Relaxed point defects in HgBeCuAlTe4 (I-4)

Each is one defect in a periodic cell, named by the atoms that it adds and removes. Nearby atoms may have rearranged, and its site needn't be the most stable one. Unless it was free, the lattice is the bulk crystal's, which may come from another functional.

One interstitial H atom (Al6Be6Cu6HHg6Te24, charge +1), loosely relaxed in r2SCAN:
49
Lattice="3.0508 -9.1523 -5.9692 3.0508 9.1523 -5.9692 9.1523 -3.0508 5.9692" pbc="T T T"
Cu 6.115 -3.073 -8.91
Al 9.224 -0.1 -8.853
Cu 5.948 3.201 -8.782
Te 4.758 -4.724 -7.462
Te 4.738 1.366 -7.459
Te 7.446 -1.42 -7.447
Be 6.164 -6.081 -5.996
Hg 3.076 -3.02 -5.961
Be 6.105 -0.01 -5.953
Hg 9.171 -3.069 -5.917
Be 12.177 0.009 -5.945
Hg 9.15 3.034 -5.86
Hg 3.04 3.056 -5.92
Be 6.057 6.108 -5.929
Te 4.821 -7.64 -4.568
Te 7.489 -4.77 -4.416
Te 13.554 -4.817 -4.367
Te 4.71 -1.336 -4.419
Te 10.811 -1.337 -4.423
Te 7.478 1.327 -4.412
Te 4.706 4.749 -4.416
H 4.383 -6.5 -3.263
Cu 9.153 -6.115 -2.966
Al 12.174 -3.052 -2.96
Al 6.111 -3.041 -2.976
Cu 3.049 0.005 -2.963
Cu 9.151 -0.003 -2.957
Al 6.112 3.053 -2.957
Cu 9.154 6.077 -2.953
Al 12.194 3.055 -2.948
Te 10.458 -10.5 -1.528
Te 7.796 -7.74 -1.487
Te 10.484 -4.453 -1.503
Te 4.42 -4.411 -1.457
Te 7.809 -1.667 -1.507
Te 1.699 -1.632 -1.488
Te 4.417 1.643 -1.507
Te 10.498 1.651 -1.498
Te 7.811 4.431 -1.485
Hg 11.932 5.939 -0.133
Be 9.147 -3.062 0.002
Hg 6.113 -0.021 0.033
Be 9.133 3.015 0.019
Te 10.53 -7.774 1.519
Te 4.457 -1.742 1.542
Te 10.541 -1.724 1.537
Te 7.75 1.685 1.548
Te 7.77 -4.389 1.554
Al 9.171 -0.007 2.992

One interstitial H atom (Al6Be6Cu6HHg6Te24, charge -1), loosely relaxed in r2SCAN:
49
Lattice="3.0508 -9.1523 -5.9692 3.0508 9.1523 -5.9692 9.1523 -3.0508 5.9692" pbc="T T T"
Cu 6.228 -2.92 -8.972
Te 4.829 -4.469 -7.469
Te 7.559 -1.341 -7.454
Te 4.805 1.425 -7.478
Be 5.366 -6.682 -6.717
Be 6.166 0.026 -5.978
Hg 3.083 3.089 -5.954
Hg 3.026 -2.961 -5.879
Hg 9.138 -3.09 -5.77
Hg 15.163 -3.063 -5.815
Te 4.704 -7.426 -4.453
Te 4.848 -1.379 -4.455
Te 4.755 4.802 -4.456
Te 7.506 -4.818 -4.406
Te 13.539 -4.78 -4.379
Te 10.839 -1.295 -4.403
Te 7.522 1.393 -4.421
Cu 3.135 -0.094 -3.071
Al 6.145 -9.1 -2.992
Cu 3.079 -6.053 -2.975
Cu 9.244 -6.089 -3.008
Al 6.254 -3.074 -2.971
Al 6.104 3.086 -2.957
Al 12.22 -3.008 -2.936
Cu 9.172 0.043 -2.942
Cu 9.136 6.117 -2.946
Te 4.431 1.593 -1.592
H 1.344 1.816 -1.571
Te 10.474 -10.537 -1.463
Te 7.834 -7.702 -1.515
Te 4.437 -4.388 -1.533
Te 10.506 -4.399 -1.498
Te 1.704 -1.593 -1.497
Te 7.811 -1.585 -1.465
Te 10.517 1.705 -1.49
Te 7.795 4.457 -1.465
Be 9.146 -9.117 0.004
Hg 6.119 -6.053 0.021
Be 3.078 -3.003 -0.029
Be 9.163 -3.001 -0.009
Hg 6.153 0.128 0.145
Be 9.102 3.01 0.055
Te 7.778 -4.344 1.549
Te 4.459 -1.675 1.529
Te 10.644 -1.744 1.471
Te 10.542 -7.77 1.553
Te 7.908 1.605 1.664
Al 9.166 -6.048 3.022
Al 9.49 -0.215 3.313

One interstitial H atom (Al12Be12Cu12HHg12Te48, atomic moments summing to 0.6 μB), relaxed in r2SCAN:
97
Lattice="-9.1523 -9.1523 -5.9692 9.1523 -9.1523 -5.9692 6.1015 -6.1015 11.9384" pbc="T T T"
Te 1.699 -16.65 -10.576
Cu 0.287 -15.508 -8.713
H 1.259 -16.366 -7.824
Te 1.401 -13.487 -7.445
Hg 3.046 -15.263 -5.952
Be -6.09 -12.196 -5.96
Be 6.107 -12.21 -5.962
Hg -3.074 -9.155 -5.951
Hg 3.047 -9.165 -5.974
Be -0.002 -12.155 -5.946
Te 4.711 -19.646 -4.448
Te 1.39 -16.976 -4.434
Te -1.374 -13.542 -4.441
Te 4.721 -13.548 -4.431
Te -4.717 -10.858 -4.421
Te 1.395 -10.851 -4.414
Te 7.489 -10.861 -4.439
Te -1.387 -7.445 -4.444
Te 4.706 -7.446 -4.441
Cu 3.058 -18.305 -2.965
Al 0.003 -15.265 -2.977
Al 6.106 -15.258 -2.972
Cu -3.043 -12.2 -2.978
Cu 3.044 -12.231 -2.97
Cu 9.15 -12.204 -2.978
Al 6.052 -9.181 -2.981
Al -6.13 -9.114 -2.985
Al 0.001 -9.139 -2.961
Cu -3.039 -6.094 -2.987
Cu 3.048 -6.102 -2.974
Te 1.744 -19.973 -1.486
Te 4.417 -16.664 -1.498
Te -4.383 -13.861 -1.515
Te 1.711 -13.891 -1.509
Te 7.817 -13.865 -1.523
Te 4.372 -10.569 -1.502
Te -1.706 -10.539 -1.511
Te 10.483 -10.532 -1.525
Te 1.714 -7.755 -1.505
Te 7.712 -7.824 -1.46
Te -4.397 -7.747 -1.53
Te -1.702 -4.437 -1.52
Te 4.394 -4.433 -1.523
Hg 6.094 -18.354 0.045
Be -3.046 -15.254 0.006
Be 3.065 -15.275 0.006
Be 9.155 -15.245 -0.004
Hg -6.108 -12.192 -0.015
Hg 0.009 -12.207 -0.002
Hg 6.118 -12.207 0.009
Be 9.141 -9.172 0.02
Be -3.057 -9.146 -0.003
Be 3.053 -9.149 0.007
Hg -0.001 -6.092 0.01
Hg 6.06 -6.066 0.043
Be 3.101 -21.358 0.05
Te 1.696 -16.634 1.53
Te 7.769 -16.586 1.512
Te -1.646 -13.921 1.527
Te 4.455 -13.923 1.521
Te 10.548 -13.905 1.519
Te 1.671 -10.495 1.525
Te -1.662 -7.806 1.521
Te 4.44 -7.818 1.547
Te 1.666 -4.385 1.53
Te 4.547 -20.11 1.643
Te 7.775 -10.512 1.558
Al 3.1 -18.339 3
Al 9.185 -18.26 2.975
Cu 0.033 -15.267 2.973
Cu 6.118 -15.256 2.991
Cu 12.209 -15.245 2.973
Al -3.035 -12.199 2.979
Al 3.076 -12.204 2.974
Al 9.18 -12.211 3.018
Cu 6.104 -9.163 3.003
Cu 0.018 -9.134 2.975
Al 3.056 -6.093 2.998
Te -1.32 -16.929 4.429
Te 1.366 -13.584 4.423
Te 13.543 -13.575 4.432
Te -1.33 -10.792 4.427
Te 4.76 -16.895 4.462
Te 10.893 -16.9 4.453
Te 7.451 -13.595 4.455
Te 4.765 -10.821 4.459
Te 1.348 -7.484 4.454
Te 7.442 -7.491 4.454
Be 0.036 -12.177 5.909
Be 6.109 -12.21 5.973
Hg 3.054 -9.156 5.973
Hg 9.155 -9.156 5.963
Te 1.389 -10.859 7.493
Te 7.495 -10.865 7.492
Te 4.715 -7.445 7.493
Al 6.108 -9.157 8.952
Hg 6.053 -6.16 11.86
